Relaxed structures from a DFT study of these cases:
- an O vacancy near the interface of amorphous SiO2 on amorphous InGaZnO4 (model 2)
- an O vacancy with added 2 F near the interface of amorphous SiO2 on amorphous InGaZnO4 (model 2)

They can include metastable forms and reference structures, such as a clean host or a free molecule. Learned potentials proposed many of the starting structures, and made any amorphous part.

A periodic cell (F2Ga20In20O149Si35Zn20), relaxed in r2SCAN:
246
Lattice="11 0 0 0 11 0 0 0 26.7144" pbc="T T T"
O 1.369 6.977 0.024
In 0.02 9.047 0.042
O 6.944 1.349 0.14
In 8.536 6.049 0.128
Zn 8.96 1.116 0.156
O 3.518 9.069 0.158
Zn 10.537 3.425 0.558
F 6.95 3.927 0.687
O 6.684 6.927 0.723
Zn 5.83 0.201 1.04
O 6.771 9.496 0.954
O 9.726 10.492 0.952
Ga 2.509 10.533 1.137
O 9.801 7.653 1.173
Zn 2.776 7.617 1.313
Zn 2.237 2.636 1.627
Zn 0.127 6.207 1.631
O 4.013 6.241 1.735
O 4.178 0.022 1.848
O 9.414 2.346 1.762
O 1.414 9.153 1.802
O 0.849 4.176 1.912
O 1.562 0.892 2.108
O 9.033 5.267 2.051
In 8.538 9.2 2.232
Zn 10.501 0.753 2.428
In 5.796 6.661 2.606
In 7.937 3.44 2.742
O 1.461 6.775 2.943
O 3.359 3.323 2.976
In 2.924 5.308 3.294
O 6.559 2.023 3.379
O 7.539 7.674 3.413
Ga 4.529 10.229 3.514
O 8.926 10.815 3.516
O 6.828 5.11 3.673
Ga 1.524 8.519 3.651
O 3.461 8.741 3.699
In 0.167 3.66 3.824
Ga 8.662 6.066 3.767
O 6.337 10.192 3.776
Zn 4.742 2.411 3.958
Zn 1.894 0.811 4.188
O 0.17 1.676 4.234
Ga 7.318 0.673 4.439
O 9.249 4.128 4.421
O 4.498 6.315 4.436
O 3.818 0.636 4.482
O 10.002 6.908 4.633
O 0.876 10.009 4.59
Zn 10.069 0.114 5.13
O 1.589 4.674 5.104
Zn 6.908 8.688 5.11
Ga 5.783 5.167 5.328
O 4.566 3.695 5.517
O 1.773 7.788 5.549
Ga 3.701 7.762 5.463
O 8.617 1.385 5.609
O 5.016 9.055 5.943
O 6.656 6.766 6.142
O 8.295 9.616 6.114
O 6.164 0.983 6.236
Ga 2.802 3.635 6.153
In 0.22 6.36 6.184
O 2.417 1.818 6.33
In 9.065 3.266 6.422
O 7.059 4.236 6.412
Ga 1.074 9.498 6.449
In 4.264 0.135 6.515
O 10.983 0.002 6.902
O 3.959 6.72 7.032
O 9.549 5.291 7.209
Zn 7.86 0.398 7.276
Zn 6.187 2.695 7.279
Ga 7.742 5.815 7.331
O 2.675 9.903 7.255
Ga 0.91 1.491 7.414
O 10.926 3.038 7.408
Zn 5.562 7.783 7.478
O 10.87 8.35 7.467
Ga 9.045 8.855 7.579
O 2.85 4.14 7.906
O 8.068 2.272 8.127
O 1.067 6.101 8.201
Ga 2.974 5.981 8.367
O 8.205 7.422 8.367
O 4.416 0.627 8.594
Zn 0 4.503 8.701
O 8.368 10.141 8.791
Zn 3.34 2.507 8.861
O 5.419 3.065 9.003
O 1.666 1.432 9.096
O 7.184 5.259 9.07
O 5.412 8.749 9.055
Ga 0.656 7.831 9.236
In 3.533 9.722 9.165
O 2.569 7.76 9.549
Ga 8.593 2.698 9.82
O 4.176 5.774 9.808
Ga 8.713 6.176 9.818
Ga 5.65 4.651 9.918
O 0.493 9.584 10.04
Zn 9.824 10.578 10.03
O 9.954 1.51 10.18
O 9.477 4.38 10.173
O 10.328 7.068 10.243
In 7.038 8.953 10.291
In 5.272 1.34 10.43
Ga 0.688 1.991 10.522
O 3.691 2.648 10.836
O 1.032 3.815 10.825
O 7.345 2.149 11.106
Ga 3.703 7.088 11.129
O 3.492 10.595 11.059
O 7.878 7.126 11.181
O 6.092 10.623 11.32
O 8.725 9.741 11.53
Ga 2.73 3.912 11.649
In 1.568 10.117 11.739
O 5.902 4.739 11.752
Zn 10.562 4.665 11.921
O 5.301 7.865 11.877
O 0.914 1.104 12.103
O 2.984 5.68 12.226
In 9.657 7.947 12.249
O 2.704 8.265 12.273
In 7.631 0.397 12.45
Zn 6.918 3.387 12.674
In 6.69 6.413 12.771
In 4.4 9.648 12.755
O 10.767 6.294 12.853
Zn 1.468 7.018 13.132
O 0.294 9.07 13.285
O 2.603 3.4 13.42
O 6.182 1.836 13.499
O 8.084 4.731 13.526
O 10.347 3.461 13.618
O 8.163 7.581 13.836
O 2.441 10.486 13.802
O 8.996 0.733 13.855
In 0.959 2.095 13.897
In 3.487 5.053 14.248
O 5.601 10.473 14.202
O 5.293 6.195 14.419
Si 1.133 9.843 14.476
Si 9.175 4.096 14.577
Si 5.617 0.989 14.772
O 0.172 0.057 15.01
O 2.165 6.472 15.021
Si 9.529 10.989 15.152
O 4.165 1.535 15.264
O 8.95 9.508 15.342
O 8.296 3.032 15.436
Si 8.163 8.111 15.362
O 4.018 8.204 15.61
O 1.642 2.46 15.744
Si 5.301 7.217 15.714
O 1.428 8.882 15.736
O 9.845 5.02 15.753
O 6.596 8.139 15.806
Si 2.506 7.721 16.008
O 6.611 1.143 16.06
Si 3.164 2.409 16.163
O 3.863 3.987 16.172
O 9.204 0.799 16.504
Si 7.993 1.863 16.504
O 8.874 7.248 16.511
O 5.104 6.21 16.969
Si 9.38 5.834 17.078
Si 4.648 4.737 17.441
O 2.504 7.391 17.574
O 3.168 1.962 17.705
O 5.906 3.859 17.856
O 8.197 5.08 17.886
O 7.986 2.432 18.016
O 10.53 6.135 18.175
O 0.738 0.811 18.412
Si 7.387 3.838 18.518
O 3.655 4.825 18.685
Si 2.025 1.767 18.825
Si 2.542 7.885 19.112
O 9.816 9.796 19.238
O 1.43 3.179 19.331
O 2.924 9.445 19.256
Si 10.834 0.053 19.543
Si 10.839 6.54 19.719
O 1.109 7.529 19.742
O 2.881 1.021 19.992
O 3.629 7.075 19.973
O 7.35 3.901 20.127
Si 3.812 5.492 20.164
O 9.94 1.145 20.363
O 9.678 7.434 20.437
Si 2.534 10.505 20.43
O 0.136 5.159 20.533
Si 9.276 8.998 20.593
O 0.939 10.441 20.57
Si 1.282 4.017 20.709
O 5.286 5.349 20.746
O 7.691 9.051 20.983
O 2.676 4.781 21.061
Si 6.434 4.41 21.37
Si 9.396 0.592 21.798
O 9.825 9.98 21.824
O 3.196 10.16 21.832
O 7.77 0.542 21.889
O 0.996 2.924 21.864
O 5.671 3.174 22.069
Si 7.255 10.018 22.246
O 7.285 5.272 22.41
O 5.677 9.831 22.394
Si 4.313 10.491 22.931
O 10.047 1.504 22.954
O 4.575 1.056 23.119
Si 0.452 2.271 23.228
Si 5.136 2.523 23.435
O 8.62 7.367 23.393
O 9.646 5.053 23.478
Si 8.209 5.805 23.619
O 7.91 9.778 23.724
O 1.394 1.215 24.041
O 3.858 3.322 24.085
O 0.404 3.446 24.323
O 1.025 5.954 24.344
O 3.794 9.867 24.322
Si 8.843 8.629 24.383
O 6.338 2.541 24.505
Si 10.805 4.908 24.563
O 10.336 8.984 24.814
O 3.229 7.312 24.895
O 7.579 5.567 25.068
O 5.57 8.398 25.443
Si 3.975 8.671 25.381
Si 2.134 6.273 25.479
Si 1.258 1.241 25.671
Si 3.574 3.452 25.671
F 8.28 2.98 25.783
O 8.124 8.229 25.817
O 2.862 4.88 25.957
Si 6.598 2.79 26.116
O 10.311 5.007 26.131
O 1.559 10.755 26.241
O 10.852 1.759 26.266
O 2.466 2.309 26.26
O 4.94 3.125 26.474
Si 6.691 8.303 26.57

A periodic cell (F2Ga20In20O149Si35Zn20), relaxed in r2SCAN:
246
Lattice="11 0 0 0 11 0 0 0 26.7144" pbc="T T T"
In 0.029 9.071 0.044
In 8.579 6.072 0.137
O 3.535 9.07 0.143
Zn 9.054 1.254 0.164
O 6.985 1.469 0.226
Zn 10.715 3.585 0.624
F 7.031 4.002 0.715
O 6.703 6.941 0.746
O 6.75 9.521 0.925
O 9.74 10.576 0.943
Zn 5.859 0.247 0.991
Ga 2.554 10.534 1.123
Zn 2.676 7.573 1.224
O 9.725 7.786 1.25
Zn 2.362 2.58 1.683
O 3.963 6.254 1.692
O 4.222 0.046 1.828
O 9.53 2.457 1.795
O 1.434 9.189 1.808
O 1.03 4.113 2.037
O 9.053 5.333 2.099
O 1.63 0.876 2.16
In 8.472 9.281 2.228
Zn 10.565 0.762 2.406
Zn 10.712 6.573 2.391
In 5.729 6.658 2.589
In 7.932 3.421 2.706
O 3.539 3.331 2.949
O 1.498 6.853 2.937
In 2.842 5.249 3.178
O 6.602 2.01 3.413
O 7.484 7.662 3.438
Ga 4.575 10.261 3.485
O 8.946 10.84 3.523
Ga 1.638 8.601 3.64
O 6.767 5.078 3.66
O 3.538 8.758 3.711
In 0.09 3.615 3.814
Ga 8.488 6.018 3.845
O 6.375 10.191 3.777
Zn 4.802 2.4 4.022
Zn 1.925 0.84 4.248
O 0.164 1.643 4.244
O 9.177 4.092 4.432
O 4.445 6.26 4.413
O 10.077 6.754 4.42
O 3.864 0.628 4.506
Ga 7.361 0.663 4.461
O 0.925 10.021 4.617
Zn 10.097 0.104 5.135
O 1.551 4.657 5.089
Zn 6.894 8.682 5.115
Ga 5.728 5.148 5.34
Ga 3.722 7.715 5.455
O 1.796 7.782 5.548
O 4.566 3.651 5.599
O 8.645 1.354 5.657
O 5.033 9.014 5.967
Ga 2.768 3.628 6.144
In 0.25 6.34 6.13
O 6.66 6.739 6.116
O 8.317 9.577 6.095
O 6.187 0.959 6.248
O 2.362 1.812 6.284
In 9.046 3.254 6.436
O 7.045 4.227 6.41
In 4.307 0.076 6.52
Ga 1.092 9.487 6.462
O 10.984 10.975 6.925
O 3.989 6.666 7.026
O 9.557 5.318 7.124
Zn 7.875 0.394 7.3
Zn 6.158 2.689 7.268
Ga 7.74 5.799 7.321
O 2.691 9.889 7.265
Ga 0.893 1.484 7.414
O 10.898 3.026 7.434
O 10.87 8.32 7.436
Zn 5.575 7.752 7.49
Ga 9.05 8.842 7.576
O 2.808 4.119 7.908
O 8.048 2.276 8.14
O 1.072 6.098 8.184
Ga 2.978 5.961 8.364
O 8.199 7.407 8.354
O 4.423 0.619 8.591
Zn 0.032 4.499 8.701
O 8.374 10.126 8.787
Zn 3.342 2.497 8.858
O 5.408 3.063 9.002
O 1.668 1.423 9.088
O 7.193 5.245 9.064
O 5.417 8.736 9.058
Ga 0.661 7.817 9.22
In 3.538 9.714 9.175
O 2.575 7.745 9.541
Ga 8.6 2.698 9.823
O 4.177 5.761 9.807
Ga 8.713 6.175 9.813
Ga 5.657 4.645 9.916
O 0.5 9.575 10.023
Zn 9.83 10.572 10.026
O 9.959 1.505 10.176
O 9.488 4.383 10.157
O 10.326 7.07 10.23
In 7.035 8.952 10.3
In 5.28 1.342 10.427
Ga 0.694 1.984 10.517
O 3.684 2.631 10.837
O 1.037 3.81 10.818
O 7.351 2.151 11.109
Ga 3.704 7.08 11.128
O 3.492 10.587 11.063
O 7.878 7.123 11.176
O 6.093 10.624 11.319
O 8.727 9.741 11.526
Ga 2.735 3.906 11.646
O 5.909 4.736 11.748
In 1.565 10.108 11.732
Zn 10.566 4.66 11.916
O 5.301 7.863 11.877
O 0.916 1.098 12.099
O 2.989 5.672 12.227
In 9.659 7.946 12.243
O 2.701 8.258 12.269
In 7.63 0.396 12.454
Zn 6.924 3.387 12.678
O 10.77 6.293 12.841
In 6.692 6.411 12.77
In 4.395 9.644 12.765
Zn 1.472 7.008 13.132
O 0.291 9.071 13.277
O 2.603 3.393 13.416
O 6.181 1.839 13.501
O 8.091 4.734 13.522
O 10.352 3.463 13.616
O 9.002 0.743 13.85
O 8.165 7.585 13.829
O 2.441 10.479 13.798
In 0.96 2.09 13.895
O 5.61 10.475 14.2
In 3.488 5.042 14.252
O 5.293 6.187 14.414
Si 1.131 9.839 14.471
Si 9.18 4.101 14.576
Si 5.62 0.989 14.775
O 0.172 0.053 15.008
O 2.166 6.463 15.022
Si 9.528 10.996 15.15
O 4.165 1.524 15.268
O 8.937 9.519 15.333
O 8.299 3.039 15.434
Si 8.162 8.117 15.356
O 4.017 8.198 15.599
O 1.645 2.455 15.742
O 9.85 5.027 15.75
Si 5.3 7.21 15.709
O 1.424 8.873 15.726
O 6.595 8.132 15.8
Si 2.506 7.716 16.006
O 6.615 1.151 16.062
Si 3.164 2.399 16.169
O 3.869 3.976 16.173
O 9.206 0.808 16.501
Si 7.996 1.874 16.507
O 8.884 7.259 16.501
O 5.101 6.205 16.963
Si 9.38 5.844 17.075
Si 4.646 4.733 17.445
O 2.508 7.4 17.573
O 3.165 1.952 17.709
O 5.904 3.862 17.876
O 8.187 5.093 17.869
O 7.991 2.447 18.018
O 10.522 6.143 18.178
O 0.732 0.811 18.416
Si 7.391 3.853 18.525
O 3.643 4.83 18.678
Si 2.02 1.764 18.832
Si 2.543 7.889 19.114
O 1.429 3.183 19.326
O 2.932 9.446 19.266
O 9.799 9.809 19.251
Si 10.831 0.055 19.551
Si 10.835 6.548 19.723
O 1.107 7.533 19.738
O 2.87 1.018 20.003
O 3.629 7.076 19.971
O 7.374 3.934 20.134
Si 3.808 5.492 20.159
O 9.959 1.153 20.385
O 9.676 7.443 20.442
Si 2.528 10.5 20.442
O 0.134 5.163 20.53
Si 9.271 9.008 20.61
O 0.933 10.424 20.566
Si 1.28 4.02 20.705
O 5.284 5.341 20.73
O 7.687 9.071 20.998
O 2.674 4.784 21.058
Si 6.453 4.446 21.376
Si 9.421 0.599 21.821
O 9.828 9.981 21.843
O 7.796 0.568 21.907
O 1.001 2.922 21.854
O 3.17 10.154 21.855
O 5.732 3.208 22.106
Si 7.25 10.052 22.25
O 7.274 5.355 22.402
O 5.666 9.915 22.364
Si 4.3 10.55 22.922
O 4.497 1.132 23.049
O 10.084 1.498 22.981
Si 0.477 2.295 23.238
Si 5.129 2.551 23.441
O 8.668 7.394 23.41
O 9.618 5.045 23.465
Si 8.21 5.843 23.623
O 7.87 9.785 23.736
O 1.439 1.275 24.07
O 3.889 3.41 24.086
O 0.423 3.493 24.302
O 0.991 6.008 24.257
Si 8.842 8.668 24.394
O 3.858 9.957 24.351
O 6.296 2.445 24.544
Si 10.797 4.944 24.536
O 3.235 7.389 24.773
O 10.316 9.084 24.828
O 7.58 5.609 25.074
Si 2.098 6.396 25.374
O 5.579 8.377 25.431
Si 3.991 8.705 25.356
Si 1.327 1.333 25.701
F 8.265 3.047 25.732
Si 3.598 3.592 25.668
O 8.137 8.233 25.828
O 2.826 5.001 25.902
Si 6.611 2.859 26.115
O 10.319 5.049 26.104
O 10.942 1.887 26.319
O 2.55 2.396 26.275
O 1.603 10.839 26.26
O 4.993 3.331 26.462
O 1.335 7.184 26.569
Si 6.691 8.298 26.565

A periodic cell (F2Ga20In20O149Si35Zn20, charge +1, net moment 1 μB), relaxed in r2SCAN:
246
Lattice="11 0 0 0 11 0 0 0 26.7144" pbc="T T T"
In 8.769 6.14 0.047
Zn 9.026 1.026 0.131
O 6.965 1.344 0.084
O 3.504 9.08 0.127
F 7.148 3.828 0.316
Zn 10.669 3.405 0.646
O 6.857 6.865 0.765
Zn 5.827 0.107 0.944
O 9.708 10.458 1.034
O 6.619 9.376 1.078
Ga 2.489 10.493 1.085
Zn 2.729 7.577 1.254
O 9.749 7.747 1.356
O 9.415 2.289 1.717
Zn 2.288 2.546 1.687
O 4.041 6.255 1.686
O 4.179 0.054 1.807
O 1.419 9.14 1.814
O 0.953 4.041 2.038
O 1.573 0.835 2.135
O 9.053 5.258 2.078
In 8.45 9.176 2.287
Zn 10.547 0.701 2.45
Zn 10.789 6.463 2.371
In 5.804 6.647 2.579
In 8.01 3.392 2.751
O 3.505 3.306 2.914
O 1.558 6.804 2.95
In 2.924 5.25 3.185
O 6.6 2.015 3.395
O 7.511 7.631 3.502
Ga 4.578 10.256 3.457
O 9.018 10.796 3.524
Ga 1.634 8.573 3.633
O 6.81 5.046 3.657
O 3.542 8.76 3.725
Ga 8.543 5.984 3.821
O 6.389 10.198 3.801
In 0.18 3.601 3.906
Zn 4.781 2.398 3.989
O 0.146 1.597 4.227
Zn 1.918 0.802 4.275
O 9.228 4.032 4.442
O 4.493 6.261 4.408
O 10.139 6.681 4.402
O 3.872 0.618 4.497
Ga 7.277 0.695 4.526
O 0.9 9.994 4.623
O 1.609 4.659 5.109
Zn 10.056 0.001 5.185
Zn 6.904 8.668 5.161
Ga 5.763 5.14 5.336
Ga 3.744 7.711 5.452
O 1.813 7.776 5.547
O 8.654 1.313 5.648
O 4.588 3.642 5.569
O 5.055 9.009 5.982
O 8.412 9.555 6.05
O 6.665 6.728 6.134
Ga 2.809 3.621 6.162
In 0.271 6.33 6.157
O 6.207 0.959 6.252
O 2.359 1.809 6.251
O 7.071 4.21 6.402
In 4.319 0.063 6.522
In 9.072 3.246 6.454
Ga 1.116 9.461 6.467
O 0.002 10.977 6.91
O 3.993 6.656 7.019
O 9.571 5.311 7.108
Zn 7.889 0.405 7.349
Zn 6.172 2.703 7.291
Ga 7.764 5.795 7.323
O 2.702 9.895 7.27
Ga 0.914 1.485 7.416
O 10.931 3.033 7.426
O 10.896 8.317 7.447
Zn 5.573 7.725 7.516
Ga 9.075 8.831 7.587
O 2.842 4.11 7.918
O 8.065 2.277 8.138
O 1.091 6.085 8.197
O 8.217 7.4 8.348
Ga 2.994 5.963 8.375
O 4.445 0.627 8.584
Zn 0.091 4.471 8.755
O 8.389 10.123 8.77
Zn 3.365 2.494 8.88
O 5.424 3.065 9.017
O 1.692 1.419 9.082
O 7.213 5.236 9.059
O 5.432 8.754 9.051
Ga 0.68 7.818 9.243
In 3.551 9.724 9.189
O 2.591 7.75 9.544
Ga 8.617 2.695 9.837
O 4.202 5.775 9.808
Ga 8.73 6.167 9.819
Ga 5.677 4.653 9.927
O 0.509 9.577 10.036
Zn 9.827 10.563 10.049
O 9.986 1.499 10.136
O 9.506 4.376 10.159
O 10.336 7.069 10.23
In 7.012 8.926 10.348
In 5.289 1.344 10.452
Ga 0.714 1.976 10.517
O 3.693 2.637 10.848
O 1.053 3.815 10.787
O 7.368 2.142 11.109
Ga 3.722 7.084 11.143
O 3.502 10.601 11.07
O 7.892 7.106 11.182
O 6.098 10.626 11.326
O 8.723 9.731 11.528
Ga 2.745 3.921 11.655
In 1.576 10.113 11.748
O 5.928 4.738 11.751
Zn 10.587 4.66 11.928
O 5.33 7.88 11.867
O 0.922 1.104 12.102
O 3.007 5.683 12.235
In 9.671 7.941 12.256
O 2.726 8.267 12.281
In 7.621 0.383 12.485
Zn 6.949 3.39 12.68
O 10.804 6.299 12.837
In 6.706 6.407 12.79
In 4.4 9.652 12.787
Zn 1.488 7.038 13.18
O 0.313 9.066 13.296
O 2.588 3.417 13.417
O 6.189 1.851 13.494
O 8.108 4.745 13.515
O 10.36 3.47 13.611
O 9.021 0.759 13.842
O 8.179 7.593 13.83
O 2.451 10.488 13.804
In 0.961 2.095 13.905
O 5.647 10.49 14.192
In 3.476 5.056 14.28
O 5.287 6.208 14.41
Si 1.143 9.851 14.49
Si 9.193 4.112 14.577
Si 5.633 1.006 14.776
O 0.18 0.07 15.006
O 2.182 6.494 15.074
Si 9.534 0.015 15.152
O 4.168 1.527 15.244
O 8.939 9.539 15.321
O 8.308 3.052 15.431
Si 8.178 8.129 15.359
O 4.035 8.228 15.609
O 1.659 2.475 15.742
O 9.866 5.042 15.741
Si 5.308 7.225 15.713
O 6.612 8.134 15.801
O 1.441 8.902 15.753
O 6.618 1.181 16.065
Si 2.53 7.755 16.055
Si 3.18 2.401 16.163
O 3.894 3.974 16.176
O 9.208 0.826 16.503
Si 8.002 1.899 16.517
O 8.917 7.279 16.495
O 5.099 6.215 16.959
Si 9.403 5.859 17.069
Si 4.655 4.744 17.454
O 2.554 7.493 17.631
O 3.181 1.927 17.693
O 5.915 3.892 17.908
O 8.201 5.119 17.86
O 8.001 2.478 18.024
O 10.553 6.146 18.165
O 0.748 0.763 18.372
Si 7.411 3.887 18.538
O 3.636 4.843 18.672
Si 2.009 1.751 18.791
O 1.396 3.175 19.249
Si 2.548 7.911 19.198
O 9.825 9.749 19.203
O 2.962 9.449 19.446
Si 10.818 0.028 19.499
Si 10.837 6.539 19.72
O 1.089 7.55 19.762
O 2.847 1.056 19.997
O 3.596 7.041 20.045
O 7.413 3.987 20.15
Si 3.793 5.455 20.176
O 9.888 1.127 20.263
O 9.651 7.408 20.429
O 0.141 5.146 20.511
Si 2.489 10.573 20.524
Si 9.235 8.973 20.554
O 0.892 10.472 20.588
Si 1.261 3.974 20.654
O 5.27 5.311 20.747
O 7.636 9.037 20.879
O 2.669 4.694 21.046
Si 6.507 4.521 21.395
O 7.686 0.559 21.718
Si 9.312 0.593 21.691
O 0.96 2.837 21.765
O 9.732 9.982 21.786
O 3.053 10.412 22.006
O 5.546 9.892 22.121
Si 7.142 10.045 22.087
O 5.835 3.265 22.176
O 7.31 5.491 22.379
O 9.945 1.505 22.857
Si 4.34 10.57 22.94
Si 0.371 2.228 23.131
O 4.789 1.087 23.263
O 9.654 5.206 23.437
O 8.644 7.6 23.383
Si 5.247 2.6 23.495
Si 8.256 6.023 23.596
O 7.65 9.872 23.628
O 1.295 1.173 23.981
O 3.927 3.334 24.144
O 0.305 3.414 24.191
O 1.075 5.832 24.319
O 3.968 9.879 24.346
Si 8.714 8.888 24.38
Si 10.772 4.888 24.532
O 6.431 2.723 24.632
O 3.192 7.333 24.797
O 10.049 9.68 24.875
O 7.638 5.758 25.045
Si 2.119 6.295 25.44
Si 3.977 8.634 25.362
F 10.136 7.198 25.498
O 5.517 8.188 25.528
Si 1.151 1.195 25.602
Si 3.44 3.445 25.678
O 8.038 8.519 25.839
O 2.865 4.911 25.992
O 10.247 4.742 26.084
O 10.752 1.739 26.204
O 2.328 2.312 26.2
Si 6.297 2.715 26.223
O 1.5 10.742 26.224
O 4.748 3.016 26.613
Si 6.672 8.227 26.611
In 10.953 8.901 26.649
O 1.393 7.076 26.658

A periodic cell (F2Ga20In20O149Si35Zn20), relaxed in HSE06:
246
Lattice="11 0 0 0 11 0 0 0 26.7144" pbc="T T T"
In 0.041 9.095 0.034
O 7.05 1.511 0.135
O 3.528 9.166 0.076
Zn 9.109 1.24 0.22
In 8.454 5.929 0.176
Zn 10.737 3.635 0.679
O 6.75 7.06 0.745
F 7.183 4.244 0.922
O 6.834 9.599 0.942
O 9.815 10.61 0.981
Zn 5.964 0.299 1.083
Ga 2.587 10.595 1.112
Zn 2.741 7.651 1.203
O 9.777 7.866 1.26
Zn 2.4 2.634 1.723
O 4.018 6.338 1.711
O 4.272 0.086 1.826
O 9.518 2.479 1.777
O 1.497 9.23 1.8
O 1.058 4.126 2.072
O 9.178 5.413 2.141
O 1.689 0.924 2.171
In 8.541 9.29 2.238
Zn 10.61 0.811 2.432
Zn 10.767 6.635 2.362
In 5.802 6.673 2.58
In 7.955 3.471 2.72
O 3.629 3.427 2.905
O 1.543 6.897 2.946
In 2.904 5.321 3.185
O 6.631 2.024 3.385
O 7.526 7.699 3.451
Ga 4.587 10.318 3.499
O 8.96 10.854 3.533
Ga 1.679 8.646 3.637
O 6.829 5.139 3.698
O 3.565 8.816 3.739
O 6.379 10.234 3.804
In 0.141 3.678 3.866
Ga 8.554 6.066 3.854
Zn 4.831 2.451 4.025
O 0.185 1.692 4.225
Zn 1.944 0.873 4.285
O 9.216 4.112 4.435
O 4.49 6.316 4.417
O 3.892 0.679 4.534
Ga 7.39 0.691 4.45
O 10.119 6.798 4.465
O 0.957 10.057 4.619
Zn 10.12 0.148 5.141
O 1.599 4.706 5.096
Zn 6.919 8.718 5.124
Ga 5.767 5.201 5.351
Ga 3.751 7.757 5.465
O 4.594 3.713 5.586
O 1.827 7.835 5.56
O 8.653 1.386 5.653
O 5.059 9.047 5.992
In 0.286 6.405 6.145
O 8.334 9.609 6.124
Ga 2.809 3.682 6.158
O 6.676 6.767 6.154
O 6.202 0.999 6.276
O 2.365 1.879 6.279
In 9.048 3.28 6.43
O 7.073 4.259 6.428
In 4.352 0.092 6.543
Ga 1.13 9.53 6.471
O 0.029 0.022 6.915
O 3.99 6.71 7.037
O 9.578 5.348 7.125
Zn 7.894 0.415 7.301
Zn 6.194 2.724 7.297
Ga 7.766 5.828 7.341
O 2.723 9.936 7.287
Ga 0.913 1.538 7.419
O 10.893 3.058 7.413
Zn 5.579 7.778 7.514
O 10.9 8.371 7.454
Ga 9.076 8.868 7.593
O 2.854 4.162 7.917
O 8.079 2.3 8.155
O 1.079 6.127 8.183
Ga 2.988 6.002 8.38
O 8.235 7.43 8.364
O 4.438 0.644 8.617
Zn 10.957 4.564 8.642
O 8.395 10.145 8.803
Zn 3.353 2.54 8.89
O 5.437 3.097 9.029
O 1.67 1.491 9.096
O 7.201 5.293 9.08
O 5.437 8.765 9.085
Ga 0.669 7.85 9.24
In 3.562 9.735 9.196
O 2.579 7.765 9.549
Ga 8.622 2.713 9.841
O 4.195 5.799 9.82
Ga 8.714 6.215 9.839
Ga 5.672 4.685 9.933
O 0.51 9.6 10.052
Zn 9.838 10.59 10.058
O 9.975 1.524 10.207
O 9.496 4.409 10.158
O 10.326 7.109 10.242
In 7.056 8.998 10.305
In 5.317 1.377 10.423
Ga 0.708 1.991 10.552
O 3.727 2.651 10.863
O 1.048 3.791 10.914
O 7.375 2.166 11.13
O 3.48 10.563 11.088
Ga 3.701 7.081 11.156
O 7.868 7.161 11.196
O 6.104 10.66 11.312
O 8.722 9.757 11.547
Ga 2.749 3.887 11.694
O 5.948 4.765 11.761
In 1.563 10.1 11.765
Zn 10.565 4.653 11.947
O 5.28 7.871 11.923
O 0.934 1.094 12.131
O 3.011 5.656 12.25
In 9.644 7.961 12.27
O 2.681 8.245 12.279
In 7.624 0.407 12.474
Zn 6.929 3.399 12.701
O 10.746 6.305 12.836
In 6.681 6.437 12.79
In 4.378 9.642 12.778
Zn 1.459 6.989 13.135
O 0.279 9.068 13.293
O 6.207 1.839 13.529
O 2.632 3.386 13.462
O 8.086 4.714 13.592
O 10.346 3.439 13.653
O 2.429 10.446 13.829
O 8.957 0.662 13.912
In 0.972 2.097 13.916
O 8.144 7.591 13.852
O 5.593 10.481 14.192
In 3.501 5.04 14.276
O 5.291 6.183 14.445
Si 1.115 9.817 14.497
Si 9.18 4.069 14.623
Si 5.629 0.983 14.787
O 0.159 0.024 15.043
O 2.154 6.439 15.001
Si 9.52 10.941 15.204
O 4.179 1.529 15.272
Si 8.134 8.087 15.39
O 8.974 9.449 15.415
O 8.328 3 15.499
O 3.991 8.167 15.639
Si 5.287 7.203 15.74
O 1.405 8.834 15.74
O 1.663 2.435 15.758
O 9.864 4.995 15.787
O 6.562 8.152 15.809
Si 2.478 7.671 16.007
O 6.612 1.124 16.082
Si 3.181 2.392 16.179
O 3.882 3.968 16.196
O 8.773 7.165 16.527
O 9.189 0.752 16.553
Si 7.992 1.829 16.552
O 5.109 6.193 16.992
Si 9.382 5.803 17.107
Si 4.678 4.712 17.46
O 2.461 7.272 17.553
O 3.189 1.93 17.714
O 5.957 3.862 17.854
O 8.278 5.008 17.975
O 7.969 2.379 18.073
O 10.542 6.193 18.156
O 0.745 0.789 18.374
Si 7.406 3.8 18.576
O 3.707 4.76 18.719
Si 2.034 1.72 18.818
Si 2.558 7.803 19.073
O 2.919 9.371 19.129
O 9.762 9.824 19.21
O 1.455 3.136 19.329
Si 10.836 0.032 19.497
Si 10.839 6.54 19.714
O 1.16 7.45 19.773
O 3.688 7.037 19.919
O 2.868 0.918 19.963
O 7.318 3.892 20.182
Si 3.81 5.458 20.183
O 10.027 1.163 20.347
Si 2.521 10.386 20.336
O 9.702 7.468 20.421
O 0.08 5.119 20.478
O 0.93 10.326 20.469
Si 9.271 9.024 20.581
Si 1.251 4.007 20.676
O 5.222 5.259 20.872
O 2.613 4.812 21.039
O 7.692 9.092 20.977
Si 6.46 4.425 21.458
O 3.181 9.91 21.709
O 7.818 0.609 21.802
Si 9.441 0.624 21.764
O 0.99 2.93 21.842
O 9.84 10.011 21.796
Si 7.272 10.111 22.204
O 5.848 3.17 22.27
O 5.689 10.01 22.322
O 7.295 5.412 22.397
O 4.18 1.113 22.636
Si 4.232 10.504 22.763
O 10.062 1.526 22.944
Si 0.445 2.329 23.222
Si 4.933 2.355 23.3
O 8.705 7.524 23.343
O 9.607 5.155 23.483
Si 8.22 5.991 23.597
O 7.913 9.894 23.684
O 3.817 3.325 24
O 1.398 1.321 24.071
O 3.857 9.994 24.243
O 0.37 3.539 24.265
O 0.99 6.037 24.291
Si 8.879 8.776 24.363
O 5.853 1.743 24.494
Si 10.774 4.993 24.551
O 3.268 7.448 24.75
O 10.358 9.172 24.809
O 7.572 5.874 25.039
F 7.636 3.33 25.262
Si 4.015 8.786 25.307
Si 2.139 6.446 25.351
O 5.604 8.502 25.446
Si 3.572 3.601 25.573
Si 1.302 1.39 25.697
Si 6.374 2.549 25.8
O 2.905 5.045 25.814
O 8.176 8.402 25.797
O 10.258 5.033 26.107
O 10.915 1.956 26.296
O 2.534 2.46 26.251
O 5.029 3.35 26.302
O 1.6 10.919 26.274
Si 6.756 8.403 26.545
O 1.396 7.202 26.57
